Relaxed structures from a DFT study of these cases:
- bis(acetylacetonato)dicarbonylruthenium adsorbed on a full inhibitor layer of bis(dimethylamino)dimethylsilane (bound by SiMe2(NMe2)2 + H* → SiC4H12N* + C2H7N; 2.1 per nm²) on amorphous SiO2 with 4.1 OH per nm²
- the reaction [C4H12NSi]* + Ru(acac)2(CO)2 → [C4H12NSi]Ru(acac)2(CO)* + CO (Ru(acac)2(CO)2 = bis(acetylacetonato)dicarbonylruthenium) at a full inhibitor layer of bis(dimethylamino)dimethylsilane (bound by SiMe2(NMe2)2 + H* → SiC4H12N* + C2H7N; 2.1 per nm²) on amorphous SiO2 with 4.1 OH per nm²
- the reaction Ru(acac)2(CO)2 → Ru(acac)2(CO)* + CO (Ru(acac)2(CO)2 = bis(acetylacetonato)dicarbonylruthenium) at a full inhibitor layer of bis(dimethylamino)dimethylsilane (bound by SiMe2(NMe2)2 + H* → SiC4H12N* + C2H7N; 2.1 per nm²) on amorphous SiO2 with 4.1 OH per nm²
- the reaction O-H* + Ru(acac)2(CO)2 → O-Ru(acac)(CO)2* + Hacac (Ru(acac)2(CO)2 = bis(acetylacetonato)dicarbonylruthenium) at a full inhibitor layer of bis(dimethylamino)dimethylsilane (bound by SiMe2(NMe2)2 + H* → SiC4H12N* + C2H7N; 2.1 per nm²) on amorphous SiO2 with 4.1 OH per nm²
- bis(acetylacetonato)dicarbonylruthenium adsorbed on a full inhibitor layer of bis(dimethylamino)dimethylsilane (bound by SiMe2(NMe2)2 + H* → SiC4H12N* + C2H7N; 2.1 per nm²), less one molecule per cell, on amorphous SiO2 with 4.1 OH per nm²
- the reaction O-H* + Ru(acac)2(CO)2 → O-Ru(acac)(CO)2* + Hacac (Ru(acac)2(CO)2 = bis(acetylacetonato)dicarbonylruthenium) at a full inhibitor layer of bis(dimethylamino)dimethylsilane (bound by SiMe2(NMe2)2 + H* → SiC4H12N* + C2H7N; 2.1 per nm²), less one molecule per cell, on amorphous SiO2 with 4.1 OH per nm²
- the reaction [C4H12NSi]* + Ru(acac)2(CO)2 → [C4H12NSi]Ru(acac)2(CO)* + CO (Ru(acac)2(CO)2 = bis(acetylacetonato)dicarbonylruthenium) at a full inhibitor layer of bis(dimethylamino)dimethylsilane (bound by SiMe2(NMe2)2 + H* → SiC4H12N* + C2H7N; 2.1 per nm²), less one molecule per cell, on amorphous SiO2 with 4.1 OH per nm²
- the reaction Ru(acac)2(CO)2 → Ru(acac)2(CO)* + CO (Ru(acac)2(CO)2 = bis(acetylacetonato)dicarbonylruthenium) at a full inhibitor layer of bis(dimethylamino)dimethylsilane (bound by SiMe2(NMe2)2 + H* → SiC4H12N* + C2H7N; 2.1 per nm²), less one molecule per cell, on amorphous SiO2 with 4.1 OH per nm²

They can include metastable forms and reference structures, such as a clean host or a free molecule. Learned potentials proposed many of the starting structures, and made any amorphous part.

A slab (C24H59N3O66RuSi32), relaxed in r2SCAN+rVV10 with the first 34 atoms held:
185
Lattice="12.0481 0 0 -0.1842 12.0409 0 0 0 32.5" pbc="T T F"
H 6.495 8.504 6
H 1.397 2.37 6.221
H 5.891 4.253 6.189
H 11.44 11.547 6.236
O 0.269 11.591 6.618
O 0.771 2.226 6.933
O 8.161 3.645 7.092
H 10.633 4.226 7.212
Si 6.606 3.958 7.436
Si 6.571 8.685 7.449
Si 0.771 0.764 7.654
O 7.192 10.182 7.744
H 2.94 4.14 7.884
Si 9.444 3.98 8.027
O 5.941 2.668 8.148
O 7.549 7.546 8.092
O 5.076 8.57 8.086
O 2.237 0.405 8.21
O 6.488 5.182 8.481
O 9.145 0.083 8.704
O 11.695 0.874 8.784
O 9.067 5.368 8.81
O 3.884 10.753 8.875
O 9.703 2.679 8.951
Si 7.654 6.183 8.968
Si 7.948 10.878 9.001
Si 3.326 0.06 9.347
Si 10.2 1.178 9.301
Si 4.285 9.267 9.312
O 8.806 9.659 9.647
O 2.968 8.441 9.835
O 6.863 11.426 10.101
O 5.329 9.28 10.562
O 2.308 11.819 10.685
Si 3.005 4.295 9.336
O 3.004 5.892 9.47
O 4.473 1.163 9.661
Si 5.363 2.517 9.666
O 4.375 3.743 9.99
O 1.795 3.607 10.172
O 7.304 6.466 10.515
Si 2.851 7.024 10.58
O 6.536 2.635 10.794
O 10.344 1.093 10.904
Si 9.193 9.47 11.213
O 1.419 6.802 11.306
O 10.684 9.998 11.447
O 11.732 3.25 11.592
O 4.142 7.033 11.578
Si 1.297 3.316 11.691
O 9.006 7.963 11.74
Si 7.101 11.488 11.703
O 9.049 3.156 11.814
Si 4.98 8.399 11.914
O 7.954 0.859 12.027
Si 10.456 2.332 11.958
Si 7.603 2.432 12.002
Si 7.669 7.068 11.963
Si 2.004 0.297 12.131
O 8.167 10.351 12.107
O 1.984 1.931 12.23
O 0.307 11.845 12.318
O 6.41 7.955 12.525
O 1.678 4.581 12.668
Si 11.449 10.59 12.738
O 5.852 11.324 12.72
Si 1.148 6.126 12.761
O 3.991 9.251 12.864
O 7.972 5.913 13.027
O 0.351 9.373 13.212
O 11.669 6.179 13.31
O 2.729 11.609 13.262
O 10.751 1.759 13.435
O 7.057 2.74 13.498
H 4.698 6.053 13.791
O 1.913 7.156 13.779
O 10.371 11.161 13.824
Si 3.356 10.274 13.949
H 5.037 4.357 14.118
Si 1.135 8.501 14.329
H 7.879 10.196 14.33
Si 5.929 11.297 14.372
Si 10.277 0.611 14.465
C 4.678 5.287 14.567
Si 8.495 5.753 14.557
O 8.711 0.896 14.735
O 9.19 4.309 14.74
Si 7.383 1.829 14.836
H 3.632 5.149 14.849
O 9.65 6.875 14.842
O 6.169 0.765 14.933
Si 11.235 6.575 14.855
O 2.293 9.475 14.883
O 7.106 10.321 14.891
O 4.538 10.716 14.941
O -0.014 7.94 15.321
H 8.807 3.783 15.466
O 7.289 6 15.589
H 1.769 3.408 15.841
O 11.086 0.688 15.853
O 11.667 5.414 15.852
Si 5.72 5.781 16.011
O 7.512 2.737 16.149
H 5.207 8.176 16.114
H 1.749 0.663 16.153
H 4.229 3.214 16.262
H 10.091 9.591 16.291
H 0.316 2.574 16.365
H 6.785 3.415 16.469
H 2.647 11.375 16.593
C 1.1 3.257 16.694
C 5.208 7.359 16.841
H 8.848 10.718 16.847
H 2.346 6.235 16.876
C 1.767 11.943 16.908
N 0.63 11.047 17.047
N 5.758 4.399 17.111
C 9.843 10.32 17.065
Si 11.084 11.701 17.146
C 4.563 3.558 17.241
Si 0.366 4.87 17.216
H 5.646 0.378 17.281
H 4.216 7.308 17.293
H 10.215 3.198 17.365
H 6.412 10.914 17.432
H 1.665 2.77 17.49
H 1.818 9.389 17.516
H 5.925 7.625 17.622
H 3.736 4.092 17.724
H 9.28 4.667 17.688
C 1.646 6.126 17.709
H 2.215 0.41 17.852
H 4.802 2.685 17.856
H 1.198 7.106 17.882
C 0.951 9.928 17.915
C 5.697 11.572 17.923
H 0.116 9.227 17.963
H 9.777 9.789 18.018
C 10.026 3.975 18.109
H 4.767 11.012 18.072
H 7.192 5.337 18.348
C 6.356 4.641 18.429
N 11.257 4.662 18.468
H 2.218 5.85 18.597
C 11.007 0.67 18.69
H 11.632 1.566 18.707
H 9.965 0.984 18.796
H 6.733 3.698 18.83
H 1.204 10.243 18.942
H 9.579 3.497 18.988
H 5.626 5.047 19.14
H 10.338 6.445 19.192
C 6.358 0.008 19.258
H 7.634 10.524 19.366
C 11.039 5.653 19.505
H 11.258 0.065 19.569
O 5.759 1.041 19.705
H 2.4 3.824 19.689
H -0.069 6.124 19.792
C 7.184 11.338 19.916
H 1.064 2.792 20.248
H 10.614 5.178 20.396
C 2.008 3.252 20.531
H 1.618 0.687 20.935
C 3.039 2.251 20.97
H 9.165 10.024 20.972
H 3.179 9.845 21.079
C 2.652 0.918 21.152
O 4.196 2.751 21.154
C 7.661 11.559 21.212
H 1.829 3.96 21.344
O 7.685 3.975 21.332
C 6.98 3.074 21.442
H 1.599 10.525 21.531
C 3.267 11.903 21.604
Ru 5.839 1.631 21.68
C 8.798 10.719 21.723
C 2.664 10.535 21.751
O 4.499 11.973 21.913
H 9.609 11.375 22.043
O 7.414 0.367 22.059
H 8.47 10.163 22.603
H 2.832 10.176 22.767
C 5.699 2.094 23.476
O 5.603 2.377 24.582

A slab (C24H59N3O66RuSi32), relaxed in r2SCAN+rVV10 with the first 34 atoms held:
185
Lattice="12.0481 0 0 -0.1842 12.0409 0 0 0 32.5" pbc="T T F"
H 6.495 8.504 6
H 1.397 2.37 6.221
H 5.891 4.253 6.189
H 11.44 11.547 6.236
O 0.269 11.591 6.618
O 0.771 2.226 6.933
O 8.161 3.645 7.092
H 10.633 4.226 7.212
Si 6.606 3.958 7.436
Si 6.571 8.685 7.449
Si 0.771 0.764 7.654
O 7.192 10.182 7.744
H 2.94 4.14 7.884
Si 9.444 3.98 8.027
O 5.941 2.668 8.148
O 7.549 7.546 8.092
O 5.076 8.57 8.086
O 2.237 0.405 8.21
O 6.488 5.182 8.481
O 9.145 0.083 8.704
O 11.695 0.874 8.784
O 9.067 5.368 8.81
O 3.884 10.753 8.875
O 9.703 2.679 8.951
Si 7.654 6.183 8.968
Si 7.948 10.878 9.001
Si 3.326 0.06 9.347
Si 10.2 1.178 9.301
Si 4.285 9.267 9.312
O 8.806 9.659 9.647
O 2.968 8.441 9.835
O 6.863 11.426 10.101
O 5.329 9.28 10.562
O 2.308 11.819 10.685
Si 3.008 4.292 9.335
O 3.014 5.889 9.463
O 4.474 1.161 9.66
Si 5.365 2.514 9.667
O 4.378 3.74 9.992
O 1.797 3.603 10.168
O 7.305 6.463 10.516
Si 2.854 7.021 10.572
O 6.536 2.623 10.798
O 10.343 1.095 10.904
Si 9.188 9.469 11.214
O 1.417 6.799 11.285
O 10.675 10.005 11.45
O 11.729 3.249 11.587
O 4.143 7.032 11.572
Si 1.294 3.313 11.687
O 9.007 7.961 11.741
Si 7.095 11.49 11.704
O 9.043 3.155 11.821
Si 4.981 8.395 11.914
O 7.966 0.852 12.032
Si 10.454 2.332 11.958
Si 7.602 2.423 12.008
Si 7.674 7.061 11.963
Si 2.001 0.294 12.132
O 8.148 10.338 12.107
O 1.981 1.929 12.229
O 0.304 11.844 12.321
O 6.41 7.943 12.526
O 1.674 4.583 12.657
Si 1.143 6.128 12.74
Si 11.436 10.597 12.743
O 5.842 11.35 12.72
O 3.997 9.248 12.867
O 7.993 5.904 13.023
O 0.328 9.376 13.229
O 11.658 6.191 13.271
O 2.727 11.602 13.26
O 10.747 1.763 13.436
O 7.042 2.722 13.502
H 4.849 5.856 13.539
O 1.909 7.158 13.757
O 10.35 11.174 13.816
H 5.102 4.191 14.047
Si 3.353 10.268 13.951
H 7.843 10.161 14.241
Si 1.129 8.493 14.326
C 4.744 5.169 14.379
Si 5.923 11.301 14.373
Si 10.27 0.621 14.471
H 3.674 5.091 14.587
Si 8.499 5.732 14.558
O 9.182 4.281 14.742
O 8.711 0.928 14.764
Si 11.252 6.543 14.833
Si 7.369 1.835 14.854
O 9.664 6.835 14.866
O 2.286 9.47 14.881
O 7.117 10.325 14.854
O 4.535 10.715 14.941
O 6.17 0.755 14.975
O -0.009 7.91 15.318
H 8.821 3.776 15.492
O 7.275 5.979 15.568
O 11.747 5.35 15.767
H 5.406 8.192 15.804
O 11.089 0.68 15.851
Si 5.668 5.779 15.857
H 1.649 0.72 15.985
O 7.468 2.758 16.166
H 4.114 3.319 16.162
H 10.313 9.491 16.216
H 1.613 3.201 16.448
H 6.752 3.437 16.448
C 5.078 7.413 16.5
H 2.649 11.548 16.512
H 3.993 7.479 16.586
H 8.951 10.526 16.657
C 1.933 0.056 16.803
H 2.398 6.02 16.832
H 0.027 2.599 16.867
N 5.641 4.474 17.048
C 9.953 10.206 16.957
N 0.676 11.16 17.09
Si 11.08 11.672 17.129
C 0.82 3.271 17.197
C 4.48 3.59 17.152
H 6.081 10.047 17.236
Si 0.251 5.025 17.295
H 6.212 11.814 17.429
H 5.506 7.649 17.478
C 1.673 6.165 17.637
H 1.394 7.219 17.636
H 1.962 9.591 17.622
H 2.204 0.677 17.671
H 4.771 2.666 17.663
H 3.659 4.046 17.719
H 9.087 4.856 17.704
H 10.107 3.42 17.874
H 9.847 9.678 17.909
C 6.238 10.858 17.947
C 1.095 10.13 18.024
H 1.219 2.907 18.146
H 0.293 9.406 18.184
C 9.863 4.382 18.326
H 6.99 5.517 18.278
C 6.15 4.828 18.376
N 11.043 5.219 18.448
H 9.986 7.067 18.422
H 7.233 10.708 18.376
H 9.743 0.898 18.615
H 2.169 5.947 18.585
C 10.785 0.567 18.672
H 4.791 0.727 18.739
H 11.406 1.446 18.848
H 6.506 3.931 18.894
H 5.381 5.306 18.995
C 10.725 6.512 19.025
H 1.39 10.536 19.006
H 11.622 7.124 19.121
C 5.233 10.774 19.052
H 9.422 4.186 19.312
C 4.471 11.903 19.373
H 10.691 11.954 19.545
O 5.171 9.642 19.632
H 3.251 2.01 19.811
H 10.303 6.386 20.029
H 1.872 1.033 20.358
O 1.821 7.886 20.383
C 3.537 12.025 20.406
C 2.929 1.255 20.526
H 7.63 6.214 20.492
C 2.755 8.44 20.76
O 3.254 11.158 21.296
Ru 4.22 9.349 21.435
H 3.017 1.646 21.541
C 7.279 6.305 21.525
O 5.361 7.638 21.463
H 6.563 5.507 21.711
C 6.612 7.643 21.696
H 8.02 11.874 21.863
C 7.405 8.737 22.062
O 5.799 10.494 22.119
H 8.142 6.198 22.18
H 8.455 8.533 22.222
C 6.987 10.058 22.249
C 7.996 11.102 22.636
H 8.993 10.688 22.766
C 3.552 9.067 23.148
H 7.677 11.587 23.56
O 3.142 8.894 24.204

A slab (C24H59N3O66RuSi32), relaxed in r2SCAN+rVV10 with the first 34 atoms held:
185
Lattice="12.0481 0 0 -0.1842 12.0409 0 0 0 32.5" pbc="T T F"
H 6.495 8.504 6
H 1.397 2.37 6.221
H 5.891 4.253 6.189
H 11.44 11.547 6.236
O 0.269 11.591 6.618
O 0.771 2.226 6.933
O 8.161 3.645 7.092
H 10.633 4.226 7.212
Si 6.606 3.958 7.436
Si 6.571 8.685 7.449
Si 0.771 0.764 7.654
O 7.192 10.182 7.744
H 2.94 4.14 7.884
Si 9.444 3.98 8.027
O 5.941 2.668 8.148
O 7.549 7.546 8.092
O 5.076 8.57 8.086
O 2.237 0.405 8.21
O 6.488 5.182 8.481
O 9.145 0.083 8.704
O 11.695 0.874 8.784
O 9.067 5.368 8.81
O 3.884 10.753 8.875
O 9.703 2.679 8.951
Si 7.654 6.183 8.968
Si 7.948 10.878 9.001
Si 3.326 0.06 9.347
Si 10.2 1.178 9.301
Si 4.285 9.267 9.312
O 8.806 9.659 9.647
O 2.968 8.441 9.835
O 6.863 11.426 10.101
O 5.329 9.28 10.562
O 2.308 11.819 10.685
Si 3.005 4.295 9.335
O 3.007 5.892 9.468
O 4.473 1.163 9.661
Si 5.364 2.516 9.666
O 4.375 3.742 9.99
O 1.795 3.608 10.172
O 7.304 6.465 10.516
Si 2.853 7.023 10.579
O 6.536 2.635 10.794
O 10.344 1.093 10.904
Si 9.192 9.469 11.213
O 1.42 6.801 11.302
O 10.682 9.998 11.449
O 11.731 3.251 11.592
O 4.142 7.033 11.578
Si 1.296 3.316 11.69
O 9.005 7.963 11.741
Si 7.1 11.488 11.703
O 9.048 3.156 11.814
Si 4.979 8.399 11.915
O 7.955 0.859 12.026
Si 10.456 2.332 11.958
Si 7.603 2.432 12.002
Si 7.668 7.067 11.963
Si 2.003 0.297 12.131
O 8.165 10.35 12.108
O 1.984 1.931 12.229
O 0.305 11.846 12.317
O 6.409 7.955 12.526
O 1.677 4.581 12.668
Si 11.448 10.591 12.738
O 5.851 11.326 12.72
Si 1.148 6.127 12.757
O 3.991 9.251 12.864
O 7.97 5.911 13.028
O 0.351 9.374 13.212
O 11.667 6.183 13.301
O 2.727 11.608 13.263
O 10.751 1.759 13.435
O 7.056 2.739 13.498
H 4.713 6.035 13.788
O 1.912 7.156 13.776
O 10.373 11.162 13.826
Si 3.354 10.273 13.949
H 5.036 4.339 14.13
Si 1.134 8.5 14.327
H 7.877 10.196 14.332
Si 5.927 11.298 14.372
Si 10.277 0.612 14.466
C 4.684 5.276 14.57
Si 8.497 5.747 14.556
O 8.709 0.895 14.732
O 9.193 4.304 14.733
Si 7.383 1.83 14.836
H 3.635 5.149 14.85
Si 11.235 6.573 14.848
O 9.65 6.87 14.841
O 6.168 0.766 14.936
O 2.292 9.473 14.883
O 7.103 10.321 14.892
O 4.536 10.717 14.941
O -0.016 7.938 15.318
H 8.817 3.779 15.464
O 7.295 5.989 15.593
O 11.674 5.405 15.835
O 11.082 0.693 15.856
H 1.774 3.398 15.874
Si 5.725 5.773 16.014
H 5.237 8.172 16.107
H 1.741 0.672 16.154
O 7.515 2.736 16.15
H 4.238 3.204 16.266
H 10.087 9.592 16.301
H 0.316 2.576 16.402
H 6.79 3.41 16.478
H 2.641 11.384 16.586
C 1.1 3.263 16.726
C 5.213 7.355 16.835
H 2.344 6.249 16.854
H 8.844 10.722 16.854
C 1.762 11.951 16.905
N 0.626 11.054 17.048
N 5.758 4.396 17.121
C 9.84 10.325 17.072
Si 11.08 11.707 17.149
C 4.56 3.558 17.246
Si 0.366 4.886 17.213
H 5.701 0.365 17.278
H 4.212 7.317 17.266
H 10.222 3.211 17.384
H 1.659 2.787 17.533
H 1.814 9.395 17.512
H 6.387 10.856 17.455
H 5.916 7.615 17.631
H 3.727 4.098 17.711
H 9.276 4.678 17.679
C 1.639 6.155 17.686
H 2.213 0.416 17.85
H 1.185 7.136 17.831
H 4.789 2.69 17.872
C 0.95 9.935 17.914
C 5.687 11.546 17.924
H 0.114 9.236 17.969
H 9.775 9.799 18.029
H 4.725 11.033 18.035
C 10.025 3.999 18.114
C 6.343 4.647 18.444
H 7.19 5.329 18.364
N 11.25 4.701 18.464
H 2.208 5.905 18.583
C 10.998 0.673 18.694
H 11.632 1.563 18.725
H 9.959 0.998 18.787
H 6.699 3.703 18.864
H 1.209 10.252 18.939
H 9.58 3.533 19
H 5.609 5.073 19.139
H 10.317 6.498 19.13
C 6.139 11.998 19.276
H 7.544 10.424 19.413
C 11.019 5.719 19.471
H 11.23 0.062 19.573
O 5.744 1.005 19.714
H 2.521 4.014 19.734
H -0.094 6.203 19.753
C 7.108 11.251 19.956
H 1.129 2.999 20.182
H 10.589 5.266 20.371
C 2.075 3.413 20.526
H 1.556 0.872 20.938
C 3.057 2.361 20.957
O 4.24 2.801 21.129
H 9 9.849 21.066
H 2.987 9.939 21.13
C 2.601 1.051 21.151
O 7.824 3.817 21.326
C 7.554 11.446 21.267
C 7.046 2.979 21.44
H 1.88 4.082 21.367
H 1.432 10.704 21.533
C 3.163 12.002 21.612
Ru 5.821 1.609 21.684
C 8.631 10.549 21.812
C 2.492 10.668 21.775
O 4.396 12.014 21.922
O 7.323 0.271 22.103
H 9.455 11.162 22.181
H 8.238 9.995 22.666
H 2.622 10.325 22.803
C 5.69 2.098 23.474
O 5.601 2.398 24.577

A slab (C12H45N3O60Si32), relaxed in r2SCAN+rVV10 with the first 34 atoms held:
152
Lattice="12.0481 0 0 -0.1842 12.0409 0 0 0 27.5" pbc="T T F"
H 6.495 8.504 6
H 1.397 2.37 6.221
H 5.891 4.253 6.189
H 11.44 11.547 6.235
O 0.269 11.591 6.618
O 0.771 2.226 6.933
O 8.161 3.645 7.092
H 10.633 4.226 7.212
Si 6.606 3.958 7.436
Si 6.571 8.685 7.449
Si 0.771 0.764 7.654
O 7.192 10.182 7.743
H 2.94 4.14 7.884
Si 9.444 3.98 8.027
O 5.941 2.668 8.148
O 7.549 7.546 8.092
O 5.076 8.57 8.086
O 2.237 0.405 8.21
O 6.488 5.182 8.481
O 9.145 0.083 8.704
O 11.695 0.874 8.784
O 9.067 5.368 8.81
O 3.884 10.753 8.875
O 9.703 2.679 8.951
Si 7.654 6.183 8.968
Si 7.948 10.878 9
Si 3.326 0.06 9.347
Si 10.2 1.178 9.301
Si 4.285 9.267 9.312
O 8.806 9.659 9.647
O 2.968 8.441 9.835
O 6.863 11.426 10.101
O 5.329 9.28 10.562
O 2.308 11.819 10.685
Si 3.006 4.294 9.335
O 3.01 5.89 9.467
O 4.473 1.162 9.661
Si 5.364 2.515 9.666
O 4.376 3.741 9.991
O 1.794 3.606 10.169
O 7.308 6.464 10.517
Si 2.853 7.023 10.575
O 6.535 2.627 10.797
O 10.348 1.097 10.904
Si 9.192 9.473 11.213
O 1.418 6.803 11.294
O 10.678 10.014 11.443
O 11.73 3.253 11.592
O 4.142 7.033 11.575
Si 1.296 3.317 11.688
O 9.014 7.965 11.738
Si 7.098 11.487 11.706
O 9.045 3.157 11.816
Si 4.984 8.395 11.915
O 7.97 0.852 12.018
Si 10.455 2.335 11.958
Si 7.605 2.421 12.002
Si 7.681 7.065 11.961
Si 2.005 0.3 12.131
O 8.154 10.34 12.108
O 1.985 1.934 12.228
O 0.308 11.85 12.324
O 6.414 7.941 12.525
O 1.677 4.585 12.661
Si 1.146 6.13 12.749
Si 11.443 10.599 12.737
O 5.854 11.348 12.734
O 4.001 9.25 12.868
O 8.01 5.91 13.019
O 0.335 9.374 13.21
O 11.664 6.19 13.29
O 2.736 11.61 13.255
O 10.745 1.763 13.436
O 7.047 2.713 13.497
H 4.898 5.76 13.465
O 1.912 7.162 13.765
O 10.361 11.171 13.818
Si 3.357 10.274 13.948
H 5.13 4.105 14.014
C 4.775 5.091 14.318
Si 1.13 8.503 14.32
H 7.87 10.19 14.324
Si 5.924 11.298 14.39
Si 10.269 0.618 14.467
H 3.702 5.028 14.513
Si 8.512 5.732 14.554
O 8.704 0.906 14.745
O 9.206 4.286 14.737
Si 7.371 1.825 14.848
Si 11.26 6.557 14.849
O 9.67 6.837 14.882
O 2.281 9.484 14.874
O 7.099 10.311 14.889
O 4.53 10.718 14.946
O 6.168 0.754 14.984
O -0.011 7.935 15.318
H 8.817 3.763 15.462
O 7.275 5.968 15.553
O 11.778 5.385 15.799
Si 5.665 5.738 15.8
H 5.418 8.163 15.764
O 11.07 0.688 15.858
H 1.639 0.729 16.118
O 7.493 2.761 16.148
H 4.145 3.257 16.139
H 10.167 9.545 16.188
H 3.917 7.426 16.321
H 1.639 3.267 16.441
H 6.767 3.43 16.435
C 5.004 7.367 16.389
H 2.598 11.489 16.552
H 8.854 10.589 16.749
H 0.073 2.592 16.823
C 1.712 12.038 16.883
N 5.643 4.456 17.016
C 9.866 10.24 16.974
C 4.488 3.563 17.127
N 0.611 11.113 17.089
Si 11.032 11.676 17.136
C 0.839 3.278 17.185
H 2.4 6.044 17.219
Si 0.198 5.003 17.339
H 5.294 7.588 17.419
H 1.849 9.486 17.533
H 9.004 4.709 17.602
H 4.775 2.659 17.674
H 10.081 3.309 17.69
H 3.653 4.03 17.661
H 2.175 0.542 17.799
H 1.23 7.227 17.776
C 1.532 6.184 17.868
H 9.805 9.681 17.911
H 0.165 9.296 18.037
C 0.985 10.012 17.954
H 1.242 2.892 18.122
C 9.782 4.222 18.207
C 6.137 4.833 18.343
H 6.959 5.543 18.252
N 10.919 5.097 18.425
H 9.809 6.912 18.402
H 9.743 0.933 18.643
C 10.779 0.586 18.679
H 11.418 1.455 18.84
H 6.509 3.949 18.87
H 1.852 6.005 18.897
H 5.347 5.29 18.952
C 10.519 6.351 19.032
H 1.262 10.339 18.97
H 9.326 3.931 19.162
H 11.384 6.987 19.217
H 10.693 11.976 19.552
H 10.028 6.167 19.995

A slab (C24H59N3O66RuSi32), relaxed in r2SCAN+rVV10 with the first 34 atoms held:
185
Lattice="12.0481 0 0 -0.1842 12.0409 0 0 0 32.5" pbc="T T F"
H 6.495 8.504 6
H 1.397 2.37 6.221
H 5.891 4.253 6.189
H 11.44 11.547 6.236
O 0.269 11.591 6.618
O 0.771 2.226 6.933
O 8.161 3.645 7.092
H 10.633 4.226 7.212
Si 6.606 3.958 7.436
Si 6.571 8.685 7.449
Si 0.771 0.764 7.654
O 7.192 10.182 7.744
H 2.94 4.14 7.884
Si 9.444 3.98 8.027
O 5.941 2.668 8.148
O 7.549 7.546 8.092
O 5.076 8.57 8.086
O 2.237 0.405 8.21
O 6.488 5.182 8.481
O 9.145 0.083 8.704
O 11.695 0.874 8.784
O 9.067 5.368 8.81
O 3.884 10.753 8.875
O 9.703 2.679 8.951
Si 7.654 6.183 8.968
Si 7.948 10.878 9.001
Si 3.326 0.06 9.347
Si 10.2 1.178 9.301
Si 4.285 9.267 9.312
O 8.806 9.659 9.647
O 2.968 8.441 9.835
O 6.863 11.426 10.101
O 5.329 9.28 10.562
O 2.308 11.819 10.685
Si 3.008 4.305 9.331
O 2.99 5.899 9.484
O 4.474 1.165 9.663
Si 5.367 2.52 9.671
O 4.375 3.747 9.989
O 1.784 3.614 10.141
O 7.338 6.458 10.529
Si 2.833 7.03 10.597
O 6.551 2.646 10.793
O 10.344 1.094 10.903
Si 9.186 9.495 11.221
O 1.403 6.791 11.34
O 10.654 10.072 11.476
O 11.751 3.254 11.595
O 4.128 7.038 11.59
Si 1.322 3.323 11.669
Si 7.086 11.508 11.7
O 9.019 7.986 11.751
O 9.07 3.16 11.882
Si 4.974 8.401 11.915
O 7.965 0.87 12.015
Si 10.487 2.317 11.955
Si 7.593 2.434 12.027
Si 7.684 7.083 11.977
Si 2.014 0.316 12.125
O 8.142 10.36 12.112
O 2.026 1.946 12.181
O 0.302 11.91 12.319
O 6.411 7.962 12.513
O 1.743 4.571 12.649
O 5.825 11.373 12.696
Si 1.192 6.101 12.81
O 3.989 9.271 12.85
Si 11.445 10.659 12.755
O 7.998 5.972 13.083
O 0.386 9.438 13.154
O 2.745 11.64 13.251
O 10.772 1.777 13.44
O 7.054 2.779 13.506
O 11.766 6.024 13.5
H 5.086 5.552 13.577
H 9.297 3.873 13.691
O 1.943 7.197 13.769
Si 3.377 10.308 13.934
O 10.406 11.221 13.891
H 7.879 10.264 14.182
Si 1.155 8.55 14.268
Si 5.935 11.35 14.354
Si 10.25 0.679 14.516
H 5.078 4.059 14.509
H 2.242 2.492 14.555
O 9.315 4.267 14.573
C 4.85 5.125 14.554
Si 8.561 5.705 14.593
O 8.696 1.014 14.723
H 3.773 5.237 14.707
O 7.152 10.386 14.803
O 6.162 0.797 14.93
Si 7.342 1.924 14.912
O 2.295 9.524 14.862
O 4.556 10.741 14.921
H 0.521 2.655 14.965
Si 11.317 6.575 14.992
O 9.721 6.795 14.972
H 5.738 8.254 14.982
O -0.028 8.038 15.237
C 1.518 2.496 15.375
O 7.408 5.838 15.687
H 3.673 1.091 15.823
O 10.993 0.821 15.925
Si 5.776 5.988 15.911
C 5.437 7.81 15.93
H 1.758 3.363 16.004
N 1.592 1.234 16.094
H 4.376 8.028 16.082
O 7.204 2.839 16.183
O 11.844 5.674 16.218
H 11.751 10.173 16.22
C 2.922 0.978 16.612
H 6.003 8.341 16.7
H 4.809 3.391 16.76
Si 0.251 0.487 16.864
H 7.731 10.238 16.949
H 1.325 10.377 16.851
H 2.427 7.016 17.029
C 0.291 10.686 16.982
H 2.811 11.994 16.98
O 10.696 3.41 17.108
H 3.39 4.397 17.14
H 10.304 7.815 17.26
H 3.199 1.657 17.435
C 4.422 4.157 17.431
N 5.29 5.319 17.432
H 1.2 8.23 17.413
H 9.436 10.239 17.351
O 8.262 0.613 17.546
C 9.658 3.1 17.473
H 5.907 0.316 17.747
C 1.614 7.27 17.718
O 5.322 11.442 17.747
Si 0.297 5.95 17.777
C 8.432 10.351 17.774
H 1.378 3.706 17.889
Ru 8.002 2.612 18.041
H 3.384 9.796 18.031
H -0.052 10.319 17.953
C 10.232 7.62 18.33
H 4.38 3.723 18.435
C 8.318 11.717 18.369
H 8.289 9.573 18.52
C 12.001 1 18.634
O 6.114 1.707 18.618
C 1.004 4.438 18.603
C 7.794 4.374 18.585
C 5.092 6.171 18.585
H 4.092 6.626 18.616
H 5.831 6.972 18.603
H 9.171 7.478 18.563
N 10.989 6.448 18.72
H 2.046 7.391 18.716
H 11.782 2.048 18.797
C 4.617 11.314 18.843
H 10.575 8.524 18.859
C 3.929 10.005 18.954
H 11.193 0.402 19.065
O 7.844 5.399 19.104
H 4.675 9.211 19.052
H 0.865 0.758 19.195
H 0.252 3.937 19.211
H 1.834 4.724 19.254
H 5.223 5.596 19.51
C 5.473 1.466 19.683
C 4.737 0.263 19.804
H 3.251 9.973 19.804
C 8.504 11.871 19.753
O 8.585 2.208 19.986
C 10.933 6.261 20.156
H 8.688 10.967 20.319
C 8.76 1.035 20.454
H 11.472 5.366 20.462
H 9.893 6.153 20.481
H 4.62 3.151 20.632
H 4.15 0.088 20.694
H 11.361 7.119 20.702
C 5.463 2.47 20.79
H 6.381 3.056 20.777
H 5.328 1.995 21.761
C 9.117 1.011 21.914
H 10.13 1.406 22.033
H 9.079 0.007 22.332
H 8.449 1.671 22.468
